Relaxed crystal structures

ZrS3 (P21/m), relaxed in r2SCAN+D4:
{"group": "P2_1/m", "cell": {"a": 5.155, "b": 3.64, "c": 9.075, "beta": 97.33}, "sites": [["Zr", "2e", 0.2156, 0.25, 0.3464], ["S", "2e", 0.0256, 0.25, 0.8265], ["S", "2e", 0.6254, 0.25, 0.8289], ["S", "2e", 0.7377, 0.25, 0.4462]]}

SiSe (Cmc21), relaxed in r2SCAN+D4:
{"group": "Cmc2_1", "cell": {"a": 3.503, "b": 14.158, "c": 3.97}, "sites": [["Si", "4a", 0, 0.0453, 0], ["Se", "4a", 0, 0.3505, 0.4501]]}

SiSe (Pnma), relaxed in r2SCAN+D4:
{"group": "Pnma", "cell": {"a": 10.521, "b": 3.571, "c": 4.676}, "sites": [["Si", "4c", 0.1197, 0.25, 0.085], ["Se", "4c", 0.8485, 0.25, 0.5665]]}

Ge3TeSe2 (P3m1), relaxed in r2SCAN+D4:
{"group": "P3m1", "cell": {"a": 4.005, "c": 10.682}, "sites": [["Ge", "1a", 0, 0, 0], ["Ge", "1b", "1/3", "2/3", 0.3232], ["Ge", "1c", "2/3", "1/3", 0.6821], ["Te", "1a", 0, 0, 0.4661], ["Se", "1b", "1/3", "2/3", 0.8022], ["Se", "1c", "2/3", "1/3", 0.1204]]}

Ge3TeSe2 (Cm), relaxed in r2SCAN+D4:
{"group": "Cm", "cell": {"a": 6.936, "b": 11.968, "c": 4.272, "beta": 122.26}, "sites": [["Te", "2a", 0.987, 0, 0.96], ["Se", "4b", -0.0012, 0.3356, -0.0142], ["Ge", "2a", 0.4718, 0, 0.3596], ["Ge", "4b", 0.4403, 0.3263, 0.3528]]}

GeSe (R3m), relaxed in r2SCAN+D4:
{"group": "R3m", "cell": {"a": 3.908, "c": 10.537}, "sites": [["Ge", "3a", 0, 0, 0], ["Se", "3a", 0, 0, 0.4601]]}

HfS2 (P-3m1), relaxed in r2SCAN+D4:
{"group": "P-3m1", "cell": {"a": 3.637, "c": 5.966}, "sites": [["Hf", "1a", 0, 0, 0], ["S", "2d", "1/3", "2/3", 0.2404]]}
